Relaxed structures from a DFT study of the gas-phase protolysis SiF4 + N2H4 → SiF3NHNH2 + HF

They can include metastable forms and fragments. Learned potentials proposed many of the starting structures.

A free molecule (3 F, 3 H, 2 N and 1 Si atoms, singlet), relaxed in ωB97X-D3(BJ):
9
pbc="F F F"
N -0.961 0.801 0.79
H -1.186 1.756 0.536
H -1.766 0.363 1.223
N -0.542 0.07 -0.342
H -1.187 -0.046 -1.109
Si 1.011 -0.565 -0.276
F 1.23 -1.573 0.922
F 2.134 0.535 -0.113
F 1.267 -1.34 -1.631

The reactants' complex (4 F, 4 H, 2 N and 1 Si atoms, singlet), relaxed in ωB97X-D3(BJ):
11
pbc="F F F"
F 2.137 1.778 -0.485
Si 0.932 0.719 -0.395
F -0.195 1.757 0.099
F 0.959 0.27 -1.939
F 1.605 -0.239 0.711
N -0.593 -0.627 -0.3
H -1.324 -0.375 -0.962
H -0.268 -1.544 -0.6
N -1.237 -0.811 0.983
H -0.482 -1.048 1.624
H -1.534 0.121 1.264
